Relaxed point defects in BaBiSbO6 (P312)

Each is one defect in a periodic cell, named by the atoms that it adds and removes. Nearby atoms may have rearranged, and its site needn't be the most stable one. Unless it was free, the lattice is the bulk crystal's, which may come from another functional.

One Ba vacancy (Ba11Bi12O72Sb12, charge -2), relaxed in r2SCAN:
107
Lattice="10.9374 0 -5.7873 -5.4687 9.4721 -5.7873 5.4687 9.4721 5.7873" pbc="T T T"
Sb 5.453 6.318 -8.665
Bi 2.76 7.906 -8.702
Bi 8.18 7.909 -8.703
Sb 8.208 11.036 -8.666
Sb 2.744 11.063 -8.666
Bi 5.466 12.602 -8.7
O 6.072 4.806 -7.496
O 3.84 6.52 -7.488
O 6.44 7.626 -7.517
O 8.841 9.537 -7.49
O 3.381 9.556 -7.515
O 6.583 11.237 -7.515
O 1.123 11.283 -7.497
O 9.209 12.329 -7.497
O 3.724 12.362 -7.489
Ba 2.737 4.734 -5.787
Ba 8.226 4.711 -5.796
Ba -0.032 9.463 -5.796
Ba 5.468 9.471 -5.808
Ba 10.936 9.477 -5.787
Ba 8.211 14.238 -5.797
O 9.781 1.828 -4.06
O 10.318 4.822 -4.062
O 7.091 6.512 -4.052
O -0.984 7.594 -4.064
O 2.096 9.546 -4.053
O -3.309 9.56 -4.061
O 7.219 12.353 -4.054
O 7.072 15.997 -4.063
O 9.934 17.031 -4.061
O 7.471 0.098 -3.975
O 7.211 2.899 -4.04
O -0.624 4.794 -4.048
O 4.825 4.826 -4.047
O 1.623 6.501 -4.041
O 12.566 6.532 -4.047
O 4.486 7.626 -4.048
O 9.962 7.623 -4.044
O 7.557 9.545 -4.047
O -1.094 11.245 -4.038
O 4.362 11.241 -4.046
O 9.814 11.237 -4.044
O -3.649 12.428 -3.972
O 1.766 12.35 -4.047
O 4.821 14.288 -4.044
O 10.286 14.269 -4.038
O 12.586 15.891 -3.975
O 4.464 17.087 -4.047
Bi 5.467 3.16 -2.894
Sb -0.015 6.306 -2.893
Sb 5.468 6.321 -2.894
Sb 10.951 6.306 -2.893
Bi 2.729 7.891 -2.893
Bi 8.208 7.891 -2.894
Sb 2.74 11.047 -2.894
Sb 8.197 11.048 -2.893
Bi 0.002 12.628 -2.894
Bi 5.468 12.635 -2.894
Bi 10.934 12.629 -2.893
Sb 5.469 15.803 -2.894
O 3.466 0.099 -1.811
O 3.721 2.903 -1.75
O 14.587 12.426 -1.813
O -1.651 15.889 -1.815
O 1.154 1.825 -1.727
O 0.617 4.821 -1.723
O 6.11 4.826 -1.741
O 11.56 4.795 -1.738
O -1.629 6.534 -1.74
O 3.848 6.515 -1.733
O 9.316 6.505 -1.743
O 0.973 7.627 -1.744
O 6.448 7.629 -1.742
O 11.92 7.598 -1.725
O 3.38 9.545 -1.739
O 8.84 9.547 -1.734
O 14.245 9.559 -1.727
O 1.124 11.239 -1.741
O 6.576 11.245 -1.74
O 12.032 11.249 -1.747
O 3.716 12.358 -1.736
O 9.168 12.354 -1.742
O 0.649 14.268 -1.748
O 6.116 14.287 -1.745
O 3.868 15.998 -1.723
O 1.004 17.029 -1.726
O 6.472 17.089 -1.741
Ba 2.711 4.713 0.009
Ba 8.197 4.734 0
Ba 5.469 9.471 0.021
Ba 10.969 9.463 0.009
Ba 2.725 14.239 0.009
O 4.866 4.804 1.708
O 7.099 6.518 1.703
O 4.497 7.623 1.729
O 2.094 9.537 1.702
O 7.555 9.553 1.729
O 4.353 11.236 1.729
O 9.813 11.28 1.71
O 1.727 12.328 1.71
O 7.21 12.357 1.701
Sb 5.484 6.317 2.879
Bi 2.757 7.909 2.914
Bi 8.178 7.905 2.916
Sb 2.728 11.035 2.878
Sb 8.192 11.061 2.878
Bi 5.47 12.601 2.914
